Relaxed surfaces of Mo3Pt2N (P4132)

Miller indices refer to the conventional cell with roughly a = 6.8 Å. A slab's termination, or an adsorbate's site, needn't be the most stable one. Unless it was free, the lattice is the bulk crystal's, which may come from another functional.

A (110) slab with C added as an adsorbate (1 C, 24 Mo, 8 N and 16 Pt atoms), relaxed in r2SCAN with the first 24 atoms held:
49
Lattice="6.8521 0 0 0 9.6904 0 0 0 23.5419" pbc="T T F"
Mo 5.314 7.527 6.332
Mo 3.252 9.431 6.332
Pt 3.923 2.346 6.454
Pt 4.642 4.922 6.454
Pt 5.802 0.423 6.612
Pt 2.763 6.845 6.612
N 0.857 3.634 6.983
Mo 1.365 1.724 7.317
Mo 0.348 5.544 7.317
Mo 0.857 8.479 7.605
N 2.522 0.024 8.135
N 6.043 7.244 8.135
Mo 5.985 3.186 8.157
Mo 2.58 4.081 8.157
Mo 4.283 8.479 8.505
Mo 3.658 1.606 9.02
Mo 4.908 5.662 9.02
Pt 6.368 0.598 9.195
Pt 2.197 6.67 9.195
N 4.283 3.634 9.356
Pt 1.262 2.398 9.926
Pt 0.451 4.87 9.926
Mo 6.536 7.632 10.157
Mo 2.029 9.326 10.157
Mo 5.477 2.808 10.884
Mo 3.139 4.476 10.927
Pt 4.698 0.01 11.104
Pt 3.894 7.223 11.116
N 0.863 8.48 11.685
Pt 2.979 1.822 11.792
Mo 0.255 0.809 12.03
Pt 5.679 5.456 11.961
Mo 1.485 6.454 11.986
Mo 0.84 3.629 12.535
N 5.947 2.387 12.911
N 2.519 4.862 12.918
Mo 5.988 8.055 12.877
Mo 2.531 8.954 12.908
Mo 4.254 3.585 13.42
Mo 4.77 0.729 13.709
Mo 3.739 6.593 13.75
N 4.273 8.494 14.046
Pt 2.287 1.972 14.329
Pt 1.113 7.035 14.519
Pt 0.452 0.002 14.611
Mo 6.697 2.638 14.722
Pt 6.093 5.137 14.786
Mo 2.228 4.653 14.881
C 4.135 5.014 15.177

A (110) slab with C added as an adsorbate (1 C, 24 Mo, 8 N and 16 Pt atoms), relaxed in r2SCAN with the first 24 atoms held:
49
Lattice="6.8521 0 0 0 9.6904 0 0 0 23.5419" pbc="T T F"
Mo 5.314 7.527 6.332
Mo 3.252 9.431 6.332
Pt 3.923 2.346 6.454
Pt 4.642 4.922 6.454
Pt 5.802 0.423 6.612
Pt 2.763 6.845 6.612
N 0.857 3.634 6.983
Mo 1.365 1.724 7.317
Mo 0.348 5.544 7.317
Mo 0.857 8.479 7.605
N 2.522 0.024 8.135
N 6.043 7.244 8.135
Mo 5.985 3.186 8.157
Mo 2.58 4.081 8.157
Mo 4.283 8.479 8.505
Mo 3.658 1.606 9.02
Mo 4.908 5.662 9.02
Pt 6.368 0.598 9.195
Pt 2.197 6.67 9.195
N 4.283 3.634 9.356
Pt 1.262 2.398 9.926
Pt 0.451 4.87 9.926
Mo 6.536 7.632 10.157
Mo 2.029 9.326 10.157
Mo 5.465 2.795 10.895
Mo 3.119 4.496 10.888
Pt 4.704 0.015 11.115
Pt 3.872 7.244 11.11
N 0.847 8.483 11.693
Pt 2.965 1.835 11.81
Pt 5.63 5.445 11.855
Mo 0.237 0.833 12.031
Mo 1.481 6.446 12.031
Mo 0.854 3.621 12.577
N 5.946 2.408 12.911
N 2.614 4.871 12.889
Mo 6.023 8.009 12.905
Mo 2.557 8.944 12.888
Mo 4.269 3.638 13.418
Mo 4.765 0.703 13.714
Mo 3.768 6.584 13.715
N 4.285 8.491 14.059
Pt 2.35 1.955 14.355
Pt 6.086 5.354 14.467
Pt 0.447 0.055 14.612
Pt 1.262 7.201 14.583
Mo 6.695 2.659 14.811
Mo 1.932 4.551 14.808
C 0.257 4.271 15.829

A (110) slab (24 Mo, 8 N and 16 Pt atoms), relaxed in r2SCAN with the first 24 atoms held:
48
Lattice="6.8521 0 0 0 9.6904 0 0 0 23.5419" pbc="T T F"
Mo 5.314 7.527 6.332
Mo 3.252 9.431 6.332
Pt 3.923 2.346 6.454
Pt 4.642 4.922 6.454
Pt 5.802 0.423 6.612
Pt 2.763 6.845 6.612
N 0.857 3.634 6.983
Mo 1.365 1.724 7.317
Mo 0.348 5.544 7.317
Mo 0.857 8.479 7.605
N 2.522 0.024 8.135
N 6.043 7.244 8.135
Mo 5.985 3.186 8.157
Mo 2.58 4.081 8.157
Mo 4.283 8.479 8.505
Mo 3.658 1.606 9.02
Mo 4.908 5.662 9.02
Pt 6.368 0.598 9.195
Pt 2.197 6.67 9.195
N 4.283 3.634 9.356
Pt 1.262 2.398 9.926
Pt 0.451 4.87 9.926
Mo 6.536 7.632 10.157
Mo 2.029 9.326 10.157
Mo 5.455 2.788 10.887
Mo 3.111 4.483 10.882
Pt 4.687 0.026 11.115
Pt 3.876 7.243 11.115
N 0.856 8.48 11.685
Pt 5.625 5.447 11.848
Pt 2.941 1.826 11.85
Mo 0.229 0.818 12.02
Mo 1.479 6.453 12.023
Mo 0.855 3.631 12.536
N 5.945 2.4 12.909
N 2.617 4.866 12.902
Mo 6.008 8.032 12.885
Mo 2.557 8.924 12.89
Mo 4.281 3.645 13.44
Mo 4.785 0.698 13.727
Mo 3.774 6.567 13.722
N 4.285 8.48 14.059
Pt 2.389 1.989 14.437
Pt 6.193 5.261 14.431
Pt 0.5 0.074 14.582
Pt 1.219 7.183 14.589
Mo 6.69 2.677 14.708
Mo 1.895 4.577 14.709

A (110) slab with O added as an adsorbate (24 Mo, 8 N, 1 O and 16 Pt atoms), relaxed in r2SCAN with the first 24 atoms held:
49
Lattice="6.8521 0 0 0 9.6904 0 0 0 23.5419" pbc="T T F"
Mo 5.314 7.527 6.332
Mo 3.252 9.431 6.332
Pt 3.923 2.346 6.454
Pt 4.642 4.922 6.454
Pt 5.802 0.423 6.612
Pt 2.763 6.845 6.612
N 0.857 3.634 6.983
Mo 1.365 1.724 7.317
Mo 0.348 5.544 7.317
Mo 0.857 8.479 7.605
N 2.522 0.024 8.135
N 6.043 7.244 8.135
Mo 5.985 3.186 8.157
Mo 2.58 4.081 8.157
Mo 4.283 8.479 8.505
Mo 3.658 1.606 9.02
Mo 4.908 5.662 9.02
Pt 6.368 0.598 9.195
Pt 2.197 6.67 9.195
N 4.283 3.634 9.356
Pt 1.262 2.398 9.926
Pt 0.451 4.87 9.926
Mo 6.536 7.632 10.157
Mo 2.029 9.326 10.157
Mo 5.477 2.783 10.897
Mo 3.089 4.484 10.899
Pt 4.721 0.008 11.118
Pt 3.849 7.257 11.117
N 0.856 8.479 11.698
Pt 3.024 1.864 11.757
Pt 5.545 5.401 11.765
Mo 0.259 0.832 12.04
Mo 1.461 6.432 12.032
Mo 0.858 3.641 12.569
N 5.959 2.411 12.916
N 2.616 4.856 12.917
Mo 6.004 8.012 12.912
Mo 2.559 8.948 12.907
Mo 4.286 3.619 13.493
Mo 4.778 0.729 13.709
Mo 3.787 6.538 13.713
N 4.279 8.477 14.036
Pt 2.295 1.85 14.224
Pt 6.254 5.418 14.24
Pt 0.398 0.052 14.61
Pt 1.306 7.214 14.601
Mo 6.619 2.697 14.843
Mo 1.933 4.577 14.838
O 0.873 3.62 16.127

A (110) slab with O added as an adsorbate (24 Mo, 8 N, 1 O and 16 Pt atoms), relaxed in r2SCAN with the first 24 atoms held:
49
Lattice="6.8521 0 0 0 9.6904 0 0 0 23.5419" pbc="T T F"
Mo 5.314 7.527 6.332
Mo 3.252 9.431 6.332
Pt 3.923 2.346 6.454
Pt 4.642 4.922 6.454
Pt 5.802 0.423 6.612
Pt 2.763 6.845 6.612
N 0.857 3.634 6.983
Mo 1.365 1.724 7.317
Mo 0.348 5.544 7.317
Mo 0.857 8.479 7.605
N 2.522 0.024 8.135
N 6.043 7.244 8.135
Mo 5.985 3.186 8.157
Mo 2.58 4.081 8.157
Mo 4.283 8.479 8.505
Mo 3.658 1.606 9.02
Mo 4.908 5.662 9.02
Pt 6.368 0.598 9.195
Pt 2.197 6.67 9.195
N 4.283 3.634 9.356
Pt 1.262 2.398 9.926
Pt 0.451 4.87 9.926
Mo 6.536 7.632 10.157
Mo 2.029 9.326 10.157
Mo 5.474 2.791 10.885
Mo 3.105 4.491 10.904
Pt 4.714 0.004 11.119
Pt 3.856 7.242 11.129
N 0.856 8.468 11.697
Pt 2.996 1.832 11.788
Pt 5.597 5.43 11.832
Mo 0.252 0.824 12.03
Mo 1.466 6.418 12.039
Mo 0.873 3.641 12.506
N 5.962 2.415 12.918
N 2.564 4.824 12.894
Mo 6.001 8.024 12.922
Mo 2.56 8.949 12.913
Mo 4.262 3.624 13.455
Mo 4.775 0.744 13.704
Mo 3.737 6.512 13.716
N 4.281 8.468 14.019
Pt 2.305 2.003 14.309
Pt 6.298 5.289 14.359
Pt 0.438 0.1 14.594
Pt 1.233 7.244 14.596
Mo 6.682 2.745 14.728
Mo 1.991 4.67 15.089
O 2.248 4.624 16.748
